Relaxed crystal structures

NpOsB4 (Cmmm), relaxed in r2SCAN:
{"group": "Cmmm", "cell": {"a": 7.386, "b": 9.461, "c": 3.541}, "sites": [["Np", "4i", 0, 0.1992, 0], ["Os", "4g", 0.314, 0, 0], ["B", "4h", 0.1228, 0, 0.5], ["B", "4j", 0, 0.4079, 0.5], ["B", "8q", 0.2211, 0.3416, 0.5]]}

PaCoB4 (Cmmm), relaxed in PBE:
{"group": "Cmmm", "cell": {"a": 7.283, "b": 9.329, "c": 3.452}, "sites": [["Pa", "4i", 0, 0.1994, 0], ["Co", "4g", 0.324, 0, 0], ["B", "4h", 0.1251, 0, 0.5], ["B", "4j", 0, 0.4096, 0.5], ["B", "8q", 0.2241, 0.3445, 0.5]]}

LuOsB4 (Cmmm), relaxed in r2SCAN:
{"group": "Cmmm", "cell": {"a": 7.288, "b": 9.255, "c": 3.519}, "sites": [["Lu", "4i", 0, 0.1995, 0], ["Os", "4g", 0.3129, 0, 0], ["B", "4h", 0.1222, 0, 0.5], ["B", "4j", 0, 0.4076, 0.5], ["B", "8q", 0.2209, 0.3409, 0.5]]}

ScIrB4 (Cmmm), relaxed in r2SCAN:
{"group": "Cmmm", "cell": {"a": 7.262, "b": 9.181, "c": 3.443}, "sites": [["Sc", "4i", 0, 0.2025, 0], ["Ir", "4g", 0.3051, 0, 0], ["B", "4h", 0.117, 0, 0.5], ["B", "4j", 0, 0.4056, 0.5], ["B", "8q", 0.2208, 0.339, 0.5]]}

Sc2Ir2B8H (Pm), no spin, relaxed in r2SCAN:
{"group": "Pm", "cell": {"a": 5.879, "b": 3.463, "c": 5.939, "beta": 103.69}, "sites": [["Sc", "1a", 0, 0, 0], ["Sc", "1a", 0.4149, 0, 0.5947], ["Ir", "1a", 0.5126, 0, 0.0991], ["Ir", "1a", 0.8998, 0, 0.4948], ["B", "1b", 0.081, 0.5, 0.6852], ["B", "1b", 0.0829, 0.5, 0.3441], ["B", "1b", 0.3131, 0.5, 0.9234], ["B", "1b", 0.3159, 0.5, 0.2189], ["B", "1b", 0.6011, 0.5, 0.3843], ["B", "1b", 0.6432, 0.5, 0.9129], ["B", "1b", 0.7509, 0.5, 0.6705], ["B", "1b", 0.7916, 0.5, 0.2001], ["H", "1b", 0.2414, 0.5, 0.5565]]}

Lu2Ir2B8H (Pm), no spin, relaxed in r2SCAN:
{"group": "Pm", "cell": {"a": 5.945, "b": 3.533, "c": 5.989, "beta": 103.83}, "sites": [["Lu", "1a", 0, 0, 0], ["Lu", "1a", 0.4147, 0, 0.5945], ["Ir", "1a", 0.5146, 0, 0.1015], ["Ir", "1a", 0.9022, 0, 0.4947], ["B", "1b", 0.0781, 0.5, 0.6879], ["B", "1b", 0.0816, 0.5, 0.3422], ["B", "1b", 0.318, 0.5, 0.9248], ["B", "1b", 0.3203, 0.5, 0.2203], ["B", "1b", 0.6049, 0.5, 0.3839], ["B", "1b", 0.6424, 0.5, 0.9147], ["B", "1b", 0.7557, 0.5, 0.6708], ["B", "1b", 0.7905, 0.5, 0.2019], ["H", "1b", 0.2309, 0.5, 0.5528]]}

ZrIrB4 (Cmmm), relaxed in r2SCAN:
{"group": "Cmmm", "cell": {"a": 7.296, "b": 9.255, "c": 3.439}, "sites": [["Zr", "4i", 0, 0.2006, 0], ["Ir", "4g", 0.3072, 0, 0], ["B", "4h", 0.1159, 0, 0.5], ["B", "4j", 0, 0.405, 0.5], ["B", "8q", 0.2217, 0.3383, 0.5]]}

ScIrB4 (Immm), relaxed in r2SCAN:
{"group": "Immm", "cell": {"a": 3.128, "b": 5.199, "c": 6.832}, "sites": [["Sc", "2a", 0, 0, 0], ["Ir", "2c", 0.5, 0.5, 0], ["B", "8l", 0, 0.33, 0.2582]]}

ScIrB4 (P-6m2), relaxed in r2SCAN:
{"group": "P-6m2", "cell": {"a": 3.013, "c": 7.533}, "sites": [["Sc", "1a", 0, 0, 0], ["Ir", "1f", "2/3", "1/3", 0.5], ["B", "2i", "2/3", "1/3", 0.22], ["B", "2h", "1/3", "2/3", 0.2629]]}
